Relaxed structures from a DFT study of Br2 adsorbed on bare Si(100), with buckled dimers (p(2×2))

They can include metastable forms and reference structures, such as a clean host or a free molecule. Learned potentials proposed many of the starting structures, and made any amorphous part.

A slab (Br2H16Si56), relaxed in r2SCAN+rVV10 with the first 32 atoms held:
74
Lattice="10.8715 0 0 0 10.8715 0 0 0 26" pbc="T T F"
H 0.814 0.797 5.007
H 6.227 0.815 5
H 1.92 1.904 5.007
H 7.338 1.927 5
H 3.515 3.532 5.007
H 8.969 3.509 5
H 4.622 4.638 5.007
H 10.08 4.62 5
H 6.25 6.233 5.007
H 0.791 6.251 5
H 7.356 7.339 5.007
H 1.903 7.362 5
H 3.533 8.945 5
H 8.951 8.968 5.007
H 4.644 10.056 5
H 10.057 10.074 5.007
Si 0 0 5.929
Si 5.436 0 5.929
Si 2.718 2.718 5.929
Si 8.154 2.718 5.929
Si 0 5.436 5.929
Si 5.436 5.436 5.929
Si 2.718 8.154 5.929
Si 8.154 8.154 5.929
Si 4.077 1.359 7.287
Si 9.513 1.359 7.287
Si 1.359 4.077 7.287
Si 6.795 4.077 7.287
Si 4.077 6.795 7.287
Si 9.513 6.795 7.287
Si 1.359 9.513 7.287
Si 6.795 9.513 7.287
Si 8.144 0.01 8.646
Si 5.473 2.677 8.644
Si 10.828 2.762 8.638
Si 2.708 5.446 8.646
Si 8.161 5.429 8.647
Si 0.042 8.117 8.645
Si 5.391 8.199 8.642
Si 2.738 10.852 8.64
Si 1.344 1.373 9.881
Si 4.091 4.056 9.916
Si 6.769 6.819 9.909
Si 9.533 9.498 9.916
Si 6.806 1.335 10.092
Si 9.494 4.096 10.093
Si 1.384 6.784 10.092
Si 4.063 9.527 10.107
Si 2.729 2.68 11.216
Si 5.436 5.435 11.242
Si 8.154 8.153 11.241
Si 0.038 10.86 11.217
Si 5.441 -0.001 11.515
Si 8.138 2.725 11.488
Si 10.865 5.452 11.488
Si 2.72 8.148 11.515
Si 9.606 1.307 12.705
Si 4.045 1.482 12.749
Si 1.413 3.985 12.704
Si 1.236 9.545 12.749
Si 6.648 4.073 12.77
Si 4.234 6.801 12.782
Si 9.517 6.941 12.77
Si 6.789 9.356 12.78
Si 3.479 4.722 13.501
Si 7.461 6.129 13.506
Si 8.87 10.111 13.498
Si 2.264 0.455 13.901
Si 0.555 2.165 13.927
Si 5.003 3.119 14.199
Si 5.889 7.702 14.234
Si 10.471 8.586 14.198
Br 10.829 2.761 16
Br 2.817 10.772 15.997

A slab (Br2H16Si56), relaxed in r2SCAN+rVV10 with the first 32 atoms held:
74
Lattice="10.8715 0 0 0 10.8715 0 0 0 26" pbc="T T F"
H 0.81 0.8 5.01
H 6.23 0.82 5
H 1.92 1.9 5.01
H 7.34 1.93 5
H 3.52 3.53 5.01
H 8.97 3.51 5
H 4.62 4.64 5.01
H 10.08 4.62 5
H 0.79 6.25 5
H 6.25 6.23 5.01
H 7.36 7.34 5.01
H 1.9 7.36 5
H 3.53 8.94 5
H 8.95 8.97 5.01
H 4.64 10.06 5
H 10.06 10.07 5.01
Si 0 0 5.93
Si 5.44 0 5.93
Si 2.72 2.72 5.93
Si 8.15 2.72 5.93
Si 0 5.44 5.93
Si 5.44 5.44 5.93
Si 2.72 8.15 5.93
Si 8.15 8.15 5.93
Si 4.08 1.36 7.29
Si 9.51 1.36 7.29
Si 1.36 4.08 7.29
Si 6.8 4.08 7.29
Si 4.08 6.8 7.29
Si 9.51 6.8 7.29
Si 1.36 9.51 7.29
Si 6.8 9.51 7.29
Si 8.135 0.02 8.641
Si 5.481 2.678 8.639
Si 10.832 2.752 8.647
Si 0.047 8.107 8.641
Si 5.405 8.197 8.65
Si 2.722 10.858 8.648
Si 2.716 5.443 8.65
Si 8.17 5.436 8.651
Si 1.346 1.38 9.93
Si 4.108 4.051 9.912
Si 6.777 6.812 9.933
Si 9.53 9.5 9.88
Si 6.808 1.347 10.098
Si 9.5 4.099 10.085
Si 1.381 6.775 10.097
Si 4.057 9.53 10.086
Si 2.718 2.726 11.249
Si 8.178 8.183 11.237
Si 10.848 10.852 11.235
Si 5.432 5.44 11.252
Si 5.399 0.025 11.489
Si 8.132 2.756 11.489
Si 0.034 5.399 11.496
Si 2.757 8.123 11.495
Si 9.649 1.423 12.733
Si 9.479 6.844 12.722
Si 6.731 9.378 12.736
Si 1.311 9.549 12.721
Si 4.097 1.538 12.79
Si 1.44 3.961 12.764
Si 6.619 4.057 12.792
Si 4.194 6.717 12.764
Si 2.033 0.759 13.488
Si 7.397 6.121 13.489
Si 8.68 10.346 13.489
Si 3.269 4.886 13.939
Si 10.336 8.69 13.898
Si 0.446 2.312 14.172
Si 5.844 7.709 14.173
Si 4.983 3.172 14.278
Br 2.541 5.613 15.948
Br 10.6 8.43 16.097
